Relaxed structures: amorphous Hf54Y46 oxide

A learned potential made each cell by melting and quenching, and DFT then relaxed it at 0 K.

A cell of the glass, with its volume free (Hf19O62Y16), relaxed in r2SCAN+rVV10:
97
Lattice="10.8689 0 0 0 10.8689 0 0 0 10.8689" pbc="T T T"
O 4.502 2.101 0.081
O 7.026 2.483 0.054
O 0.09 6.576 0.165
Y 10.832 2.691 0.304
O 1.825 1.068 0.356
O 7.548 10.479 0.427
O 9.996 9.08 0.503
Y 6.853 8.112 0.595
O 8.272 6.242 0.91
Hf 7.458 4.296 0.986
Y 2.066 5.899 0.996
Hf 0.799 10.302 1.006
O 4.694 10.164 1.168
O 1.407 3.863 1.299
O 5.154 7.017 1.277
Y 6.051 1.078 1.515
Y 3.107 2.556 1.617
O 10.338 0.818 1.879
Hf 8.852 10.168 1.935
Hf 9.864 7.181 1.993
O 2.25 9.275 1.985
O 8.048 8.422 2.467
O 8.498 3.381 2.582
O 5.121 2.742 2.683
O 3.381 5.259 2.719
O 0.878 6.714 2.723
O 6.628 5.23 2.814
O 10.541 9.095 2.788
O 7.831 0.494 3.101
Hf 4.992 6.343 3.119
Hf 3.836 9.992 3.106
O 2.908 1.069 3.255
O 5.344 0.308 3.634
O 9.459 6.059 3.747
Y 9.636 1.77 3.848
O 4.982 8.385 3.791
O 0.712 2.86 4.04
Hf 1.208 8.374 3.994
Hf 8.039 4.681 4.138
Y 1.739 4.866 4.294
Hf 4.815 2.193 4.564
O 2.685 9.522 4.714
Y 6.844 10.082 4.842
O 0.166 0.255 4.896
Hf 1.779 1.458 5.014
O 2.212 6.922 4.958
O 3.213 3.352 5.152
O 6.395 3.541 5.194
O 4.935 6.068 5.269
O 9.073 3.312 5.472
O 10.812 8.437 5.507
O 8.519 0.584 5.598
O 7.726 5.826 5.793
O 3.564 0.9 5.866
O 6.037 1.14 5.93
Y 3.903 7.942 5.893
O 8.269 8.698 6.1
Y 9.693 6.681 6.214
Hf 9.883 10.084 6.291
O 0.889 4.87 6.447
Hf 7.585 2.269 6.537
Hf 6.055 5.156 6.699
O 5.426 9.53 6.657
O 1.211 2.083 6.876
Hf 10.464 3.444 7.337
Hf 4.676 0.478 7.447
Y 2.588 3.911 7.699
O 9.466 5.078 7.803
O 0.333 10.191 7.775
O 9.112 2.055 7.868
O 6.842 3.592 7.859
O 3.456 7.25 7.907
Y 6.968 8.651 8.017
O 4.593 4.646 8.128
O 6.23 6.606 8.077
O 8.614 10.201 8.235
O 3.785 2.173 8.328
O 10.437 7.574 8.282
O 6.276 1.152 8.569
O 3.478 10.406 8.792
Y 1.523 0.825 8.854
Y 1.612 7.217 8.973
O 0.69 3.134 9.079
Hf 10.026 9.304 9.344
Hf 5.431 3.007 9.419
Hf 4.593 6.328 9.439
Y 8.23 1.108 9.621
O 2.638 5.298 9.615
Y 9.274 6.007 9.728
O 8.268 8.011 9.688
O 5.361 8.476 9.752
O 10.364 0.5 10.1
O 1.414 9.384 10.097
O 5.855 4.836 10.47
Hf 3.683 9.367 10.491
O 3.124 7.47 10.598
O 9.116 3.976 10.716

A cell of the glass, with its volume free (Hf19O62Y16), relaxed in r2SCAN+rVV10:
97
Lattice="10.9903 0 0 0 10.9903 0 0 0 10.9903" pbc="T T T"
O 4.428 0.579 0.018
O 3.32 8.895 0.093
O 7.033 0.516 0.168
O 3.01 3.032 0.177
O 9.732 9.145 0.249
O 9.643 0.575 0.482
Y 1.388 4.838 0.538
O 0.402 2.852 0.594
O 1.506 0.136 0.742
Hf 10.023 7.164 0.794
Y 5.512 9.749 0.889
Y 4.957 6.025 0.953
Hf 4.71 2.438 1.187
Hf 8.218 1.825 1.26
O 0.662 8.425 1.607
Hf 10.785 10.292 1.684
Hf 1.7 1.966 1.801
O 10.761 5.604 1.776
Hf 2.613 8.151 1.921
O 4.782 7.985 2.012
O 6.553 2.731 2.112
O 2.678 6.176 2.138
O 4.466 4.191 2.219
O 8.705 7.612 2.217
O 3.601 1.392 2.494
O 6.414 5.853 2.574
O 1.668 3.74 2.807
O 6.008 10.394 2.93
O 0.678 0.782 2.993
O 8.847 1.45 3.108
O 9.753 9.89 3.362
O 2.6 9.204 3.548
Hf 6.213 4.192 3.615
Hf 3.106 4.818 3.84
Y 10.979 5.208 3.908
Y 6.003 7.601 3.905
Hf 9.389 7.919 4.008
Y 4.073 10.729 3.993
Y 7.79 10.79 4.219
O 8.973 5.955 4.347
O 0.331 7.432 4.491
Y 10.579 1.408 4.704
O 4.544 3.729 4.723
O 3.891 6.498 4.754
O 7.724 8.664 4.866
O 10.288 3.491 5.035
O 7.176 3.165 5.069
O 4.76 8.992 5.245
O 1.746 4.806 5.302
O 6.377 5.771 5.297
Y 2.189 8.009 5.552
O 4.052 0.847 5.828
O 9.45 0.038 6.023
Y 8.477 4.709 6.007
O 6.742 0.516 6.062
O 1.223 1.912 6.199
Y 5.446 2.518 6.34
O 1.728 10.061 6.524
O 10.444 5.439 6.722
Hf 4.937 6.24 6.665
Hf 0.606 3.816 6.834
Y 5.599 9.728 7.031
Hf 2.538 0.802 7.161
O 3.347 7.273 7.33
Hf 8.345 1.054 7.379
O 9.582 2.651 7.48
O 6.076 7.628 7.646
O 0.539 7.521 7.748
O 5.122 4.599 7.79
Y 10.824 9.584 7.77
O 2.324 3.999 7.91
O 8.18 5.673 8.045
O 6.872 2.364 8.15
O 4.158 2.048 8.223
Hf 10.288 6.118 8.635
O 4.146 10.563 8.563
O 6.994 10.792 8.593
O 8.902 8.622 8.67
O 9.595 0.274 8.82
O 1.597 1.091 8.976
O 0.024 4.282 9.001
Hf 3.734 3.903 9.191
Hf 7.37 7.315 9.203
Y 2.28 7.477 9.222
O 1.332 9.437 9.347
Hf 5.584 1.094 9.35
Y 7.332 4.153 9.476
Y 10.581 2.189 9.715
Hf 2.594 10.694 10.136
O 6.245 5.928 10.208
Hf 8.457 10.189 10.158
O 5.522 3.01 10.332
O 3.295 5.619 10.266
O 8.931 6.366 10.288
O 0.566 6.603 10.321
O 6.91 8.791 10.55
O 8.657 3.043 10.751

A cell of the glass, with its volume free (Hf19O62Y16), relaxed in r2SCAN+rVV10:
97
Lattice="10.7856 0 0 0 10.7856 0 0 0 10.7856" pbc="T T T"
O 9.182 8.459 0.021
O 1.409 1.583 0.173
Y 7.621 6.998 0.157
O 8.93 5.206 0.362
O 5.573 5.969 0.424
O 2.315 5.641 0.5
O 6.631 8.968 0.512
O 10.085 10.577 0.453
Y 10.133 1.892 0.666
O 4.076 1.628 0.762
Hf 2.511 0.105 1.025
Y 2.464 3.299 1.077
O 0.174 4.003 1.132
O 4.087 9.479 1.118
Hf 6.096 1.922 1.245
O 7.953 0.952 1.441
O 0.352 7.064 1.508
Y 2.579 7.757 1.703
O 7.099 3.598 2.222
O 4.25 4.067 2.195
Hf 9.007 4.392 2.219
Y 10.309 9.037 2.186
Hf 5.834 5.338 2.376
O 7.731 6.15 2.402
Hf 5.801 9.31 2.418
O 1.689 9.565 2.483
O 5.677 0.534 2.746
O 5.304 7.315 2.66
O 2.225 1.344 2.76
O 9.685 2.505 2.902
O 7.797 9.184 3.076
O 1.603 3.723 3.638
O 10.254 0.03 3.687
O 2.742 6.59 3.66
Y 8.084 0.661 3.763
O 4.239 9.169 3.874
Hf 0.559 1.76 4.008
O 9.525 5.13 3.968
Hf 3.52 4.086 4.127
O 10.282 7.876 4.107
Y 3.58 0.35 4.318
O 5.189 5.395 4.374
Y 8.189 7.208 4.37
Y 0.806 5.963 4.605
O 4.396 2.443 4.722
Hf 4.398 7.359 4.663
O 7.441 2.511 5.042
O 6.391 10.72 5.161
O 1.572 0.401 5.436
O 6.313 7.953 5.447
O 10.465 2.528 5.611
Hf 8.858 3.889 5.553
Y 10.708 9.422 5.644
O 2.775 4.834 5.839
Hf 5.844 1.705 6.073
O 7.894 5.586 6.094
O 8.959 10.774 6.071
O 10.536 4.982 6.324
O 0.818 7.372 6.383
O 4.081 0.509 6.518
O 8.768 8.212 6.475
O 3.742 7.552 6.566
Hf 7.244 9.645 6.643
Y 6.366 6.707 7.306
O 5.319 3.078 7.449
Hf 2.268 0.517 7.498
O 8.764 3.171 7.487
Hf 3.616 4.225 7.515
O 6.923 0.771 7.59
O 2.541 2.527 7.644
Y 0.514 3.445 7.634
Y 9.72 6.495 7.612
Hf 9.05 1.149 7.781
Hf 2.21 7.495 7.845
O 1.257 9.469 7.868
O 0.274 1.198 8.019
O 6.319 8.739 8.216
O 4.964 5.52 8.32
O 2.243 5.527 8.379
O 8.985 10.108 8.777
O 7.831 6.191 8.874
O 10.353 4.693 9.116
O 3.413 0.128 9.171
O 0.333 7.321 9.24
Y 4.772 1.919 9.309
Y 8.01 3.979 9.397
O 3.506 7.644 9.556
Hf 0.007 9.307 9.659
O 8.77 1.806 9.767
O 3.548 3.745 9.775
Y 4.873 9.387 9.785
Hf 3.963 5.713 10.057
O 6.165 0.489 10.359
O 6.288 3.149 10.424
Hf 8.036 10.412 10.625
Hf 0.292 5.732 10.78
O 1.605 9.358 10.764

A cell of the glass, with its volume free (Hf19O62Y16), relaxed in r2SCAN+rVV10:
97
Lattice="10.7239 0 0 0 10.7239 0 0 0 10.7239" pbc="T T T"
O 6.577 1.219 0.07
O 0.624 7.928 0.122
O 8.464 4.272 0.443
Y 4.664 6.121 0.369
O 3.808 8.333 0.473
O 9.989 1.423 0.66
O 0.392 4.961 0.675
Hf 7.266 8.33 0.81
O 4.323 0.877 1.114
O 5.225 4.058 1.286
Hf 1.615 6.584 1.318
O 8.368 10.065 1.339
Hf 2.293 0.913 1.408
O 8.644 6.983 1.635
O 5.8 9.592 1.635
O 1.837 2.821 1.8
O 5.975 7.053 2.003
Hf 6.359 0.785 2.068
O 7.869 2.207 2.064
Y 7.218 5.07 2.053
O 0.613 10.62 2.113
O 3.253 5.836 2.318
Hf 9.444 0.649 2.601
O 2.062 8.149 2.745
Hf 0.074 3.974 2.766
O 0.422 6.152 2.834
Y 4.386 8.357 2.96
Y 3.856 3.706 3.127
O 2.879 0.155 3.359
O 5.354 1.88 3.389
O 9.017 4.869 3.417
Hf 9.5 7.126 3.464
O 10.089 2.26 3.595
O 9.841 9.129 3.575
O 7.701 0.403 3.774
O 5.976 4.478 3.921
Hf 1.278 9.704 3.896
O 1.467 4.249 4.082
Y 2.109 6.431 4.449
Y 7.357 2.622 4.592
O 7.774 7.114 4.604
O 5.213 9.702 4.578
O 4.606 7.054 4.858
Hf 4.3 0.898 4.992
O 3.303 2.596 4.995
Y 7.443 9.399 5.063
O 10.684 6.958 5.211
O 2.315 8.558 5.302
Hf 6.113 5.84 5.364
O 0.452 10.502 5.59
O 5.962 1.548 5.966
O 7.585 4.35 6.099
Y 1.601 3.431 6.208
O 2.629 5.354 6.175
Y 9.136 6.033 6.439
O 8.622 1.628 6.542
O 9.1 9.372 6.588
O 3.429 0.125 6.654
O 10.284 4.173 6.677
Y 4.268 8.677 6.695
Y 0.584 8.402 6.764
O 5.123 5.079 6.905
O 7.112 6.986 7.131
O 6.472 9.552 7.072
Hf 10.146 0.449 7.207
O 1.08 1.617 7.609
Hf 8.719 3.381 7.619
O 2.234 7.416 7.849
Y 6.596 0.868 7.912
Hf 3.323 5.602 8.023
O 9.775 7.359 8.066
Hf 8.041 8.667 8.241
O 2.079 4.075 8.38
Hf 2.56 0.532 8.526
O 8.428 5.185 8.523
Hf 6.366 5.588 8.506
O 0.792 9.883 8.462
O 4.784 7.033 8.558
O 3.665 9.442 8.763
O 8.78 10.652 8.777
O 7.049 2.893 8.886
O 4.657 0.898 8.987
O 9.758 2.653 9.164
O 4.736 4.628 9.395
Hf 2.322 8.255 9.686
O 6.461 9.221 9.769
Y 0.969 3.309 10.008
O 2.605 1.951 10.114
O 8.794 8.324 10.133
O 2.589 6.232 10.21
Y 9.401 6.194 10.243
Y 4.829 2.68 10.298
O 6.849 6.466 10.33
Hf 4.796 10.04 10.437
O 2.101 10.301 10.543
Y 10.245 9.954 10.565
Hf 8.312 2.391 10.675
